Relaxed surfaces of SrNiO3 (Pnma)

Miller indices refer to the conventional cell with roughly a = 4.8 Å, b = 5.4 Å, c = 9.2 Å. A slab's termination, or an adsorbate's site, needn't be the most stable one. Unless it was free, the lattice is the bulk crystal's, which may come from another functional.

A (012) slab (12 Ni, 36 O and 12 Sr atoms), relaxed in r2SCAN:
60
Lattice="4.8304 0 0 0 14.2063 0 0 0 25.5178" pbc="T T F"
Sr 3.453 7.377 7.92
O 0.525 1.705 8.022
O 1.897 1.683 7.954
O 2.113 9.357 8.055
Ni 0.913 10.643 8.464
Ni 3.328 10.636 8.485
O 3.216 5.109 8.808
O 4.535 9.356 8.792
O 4.532 11.941 8.834
O 0.789 6.56 9.024
Sr 1.218 13.88 9.16
O 2.118 11.548 9.44
Sr 3.592 2.698 9.482
O 0.774 4.229 9.957
Ni 1.995 5.608 10.105
Ni 4.425 5.621 10.128
O 3.192 7.044 10.343
O 3.969 0.209 10.627
Sr 1.177 8.576 10.695
O 1.583 1.597 10.929
O 3.192 4.729 11.216
Sr 3.656 11.915 11.356
O 0.791 6.138 11.46
O 1.572 13.472 11.709
Ni 0.353 0.675 11.99
Ni 2.769 0.672 11.992
O 3.991 2.06 12.243
O 3.267 9.326 12.17
O 0.836 10.706 12.436
Sr 1.206 3.723 12.495
Sr 3.624 6.723 13.023
O 3.994 13.946 13.082
O 1.563 1.12 13.348
O 0.839 8.386 13.275
Ni 2.062 9.774 13.526
Ni 4.477 9.771 13.528
O 3.258 11.18 13.808
O 4.039 4.308 14.058
Sr 1.174 12.737 14.162
O 1.638 5.717 14.301
O 3.247 8.849 14.588
Sr 3.654 1.87 14.823
O 0.861 10.236 14.891
O 1.638 3.402 15.175
Ni 0.406 4.825 15.39
Ni 2.836 4.837 15.413
O 4.056 6.216 15.561
Sr 1.238 7.748 16.036
O 2.712 13.104 16.078
Sr 3.612 10.772 16.358
O 4.042 3.886 16.494
O 0.295 1.09 16.726
O 1.614 5.337 16.71
O 0.299 12.71 16.684
Ni 1.502 14.016 17.033
Ni 3.917 14.009 17.054
O 2.718 1.088 17.463
O 4.305 8.74 17.496
Sr 1.378 3.069 17.598
O 2.933 8.763 17.563

A (012) slab (12 Ni, 36 O and 12 Sr atoms), relaxed in r2SCAN:
60
Lattice="4.8304 0 0 0 14.2063 0 0 0 25.5178" pbc="T T F"
O 4.261 9.789 7.44
O 1.886 1.555 7.926
Sr 3.466 7.486 7.877
O 0.534 1.599 8.018
O 1.856 9.192 8.356
Ni 0.644 10.541 8.498
Ni 3.055 10.552 8.513
O 3.195 5.174 8.793
O 4.278 11.897 8.774
O 0.745 6.634 9.05
Sr 1.189 13.682 9.101
Sr 3.576 2.721 9.462
O 1.847 11.244 9.69
O 0.757 4.279 9.925
Ni 1.974 5.665 10.094
Ni 4.402 5.67 10.122
O 3.19 7.094 10.348
O 3.974 0.173 10.552
O 1.587 1.568 10.826
Sr 1.257 8.632 10.798
O 3.163 4.758 11.197
Sr 3.622 11.864 11.353
O 0.774 6.165 11.468
O 1.577 13.459 11.654
Ni 0.356 0.665 11.898
Ni 2.771 0.66 11.901
O 3.992 2.056 12.125
O 3.27 9.309 12.264
Sr 1.187 3.733 12.456
O 0.825 10.701 12.52
O 4.005 13.951 12.997
Sr 3.644 6.713 13.062
O 1.56 1.136 13.254
O 0.839 8.389 13.393
Ni 2.059 9.785 13.617
Ni 4.475 9.781 13.62
O 3.253 11.193 13.864
O 4.057 4.281 14.05
Sr 1.208 12.788 14.165
O 1.667 5.688 14.321
Sr 3.574 1.814 14.72
O 3.243 8.878 14.691
O 0.856 10.272 14.965
O 1.64 3.351 15.17
Ni 0.428 4.776 15.396
Ni 2.857 4.781 15.423
O 4.074 6.167 15.593
O 2.983 13.408 15.828
Sr 1.254 7.724 16.055
Sr 3.642 10.969 16.417
O 4.086 3.812 16.468
O 1.635 5.271 16.725
O 0.553 12.755 16.743
Ni 1.776 14.1 17.004
Ni 4.186 14.111 17.019
O 2.974 1.254 17.162
O 4.296 8.846 17.5
Sr 1.364 2.96 17.641
O 2.945 8.891 17.592
O 0.57 0.657 18.077
